Relaxed structures from a DFT study of the gas-phase reaction Si(OCH3)3(CH2CH2CH3) + cyclo[OSiH2OSiH2OSiH2OSiH2] → Si(OCH3)2(CH2CH2CH3)(OSiH2OSiH2OSiH2OSiH2OCH3); second reactant: a molecular model of a siloxane ring of four Si, surface modeled: silica

They can include metastable forms and fragments. Learned potentials proposed many of the starting structures.

A free molecule (6 C, 24 H, 7 O and 5 Si atoms, singlet), relaxed in ωB97X-D3(BJ):
42
pbc="F F F"
C 1.859 2.565 3.533
H 0.859 2.537 3.997
H 2.206 3.611 3.543
H 2.539 1.978 4.171
C 1.816 2.001 2.114
H 2.817 2.07 1.654
H 1.156 2.633 1.493
C 1.329 0.545 2.061
H 0.32 0.461 2.499
H 1.987 -0.093 2.678
Si 1.292 -0.161 0.353
O 0.383 -1.535 0.249
C 0.7 -2.664 1.049
H 0.427 -2.488 2.104
H 0.123 -3.525 0.678
H 1.774 -2.907 0.994
O 2.837 -0.498 -0.069
C 3.168 -0.98 -1.362
H 2.646 -1.928 -1.583
H 4.253 -1.157 -1.4
H 2.9 -0.246 -2.14
O 0.651 0.853 -0.742
Si -0.318 2.058 -1.227
H -1.101 1.602 -2.398
H 0.513 3.233 -1.573
O -1.335 2.518 -0.033
Si -2.146 1.909 1.243
H -3.566 2.316 1.132
H -1.535 2.415 2.492
O -2.033 0.279 1.265
Si -2.67 -0.981 0.435
H -4.145 -0.824 0.44
H -2.274 -2.234 1.112
O -2.177 -0.958 -1.116
Si -1.268 -1.886 -2.123
H -0.075 -1.122 -2.546
H -0.966 -3.199 -1.519
O -2.154 -2.23 -3.461
C -2.604 -1.197 -4.319
H -1.786 -0.498 -4.575
H -2.979 -1.65 -5.249
H -3.421 -0.62 -3.852

The reactants' complex (6 C, 24 H, 7 O and 5 Si atoms, singlet), relaxed in ωB97X-D3(BJ):
42
pbc="F F F"
C -0.091 3.189 1.091
H -0.334 3.325 2.158
H -0.767 2.423 0.682
H -0.31 4.137 0.575
C 1.372 2.786 0.911
H 1.586 2.684 -0.167
H 2.022 3.601 1.273
C 1.742 1.482 1.636
H 2.835 1.331 1.624
H 1.473 1.546 2.705
Si 1.002 -0.064 0.923
O 1.783 -1.3 1.662
C 1.492 -2.661 1.377
H 2.14 -3.292 2.005
H 0.439 -2.9 1.597
H 1.681 -2.896 0.317
O -0.624 -0.21 1.128
C -1.172 -0.158 2.439
H -2.212 -0.512 2.393
H -0.611 -0.803 3.137
H -1.17 0.874 2.824
O 1.199 -0.134 -0.709
C 2.51 -0.049 -1.252
H 3.144 -0.877 -0.895
H 2.992 0.908 -0.99
H 2.434 -0.111 -2.348
O -0.441 -0.722 -3.145
Si -0.135 -2.194 -2.52
H -0.702 -3.18 -3.472
H 1.319 -2.417 -2.372
O -0.834 -2.416 -1.064
Si -2.293 -2.374 -0.34
H -2.104 -2.638 1.103
H -3.153 -3.423 -0.938
O -3.058 -0.957 -0.579
Si -2.922 0.661 -0.726
H -2.964 1.309 0.601
H -4.077 1.103 -1.544
O -1.548 1.101 -1.481
Si -0.704 0.861 -2.854
H 0.568 1.607 -2.769
H -1.508 1.361 -3.996
